Relaxed crystal structures

Fe2CoIr (P4/mmm), relaxed in r2SCAN:
{"group": "P4/mmm", "cell": {"a": 2.918, "c": 5.892}, "sites": [["Co", "1a", 0, 0, 0], ["Ir", "1b", 0, 0, 0.5], ["Fe", "2h", 0.5, 0.5, 0.2335]]}

Fe2CoRh (P4/mmm), relaxed in r2SCAN:
{"group": "P4/mmm", "cell": {"a": 2.909, "c": 11.74}, "sites": [["Fe", "1c", 0.5, 0.5, 0], ["Co", "2g", 0, 0, 0.119], ["Fe", "2h", 0.5, 0.5, 0.2348], ["Rh", "2g", 0, 0, 0.3674], ["Fe", "1d", 0.5, 0.5, 0.5]]}

Fe2CoRh (P4/mmm), relaxed in r2SCAN:
{"group": "P4/mmm", "cell": {"a": 4.134, "c": 2.937}, "sites": [["Co", "1a", 0, 0, 0], ["Rh", "1c", 0.5, 0.5, 0], ["Fe", "2e", 0, 0.5, 0.5]]}
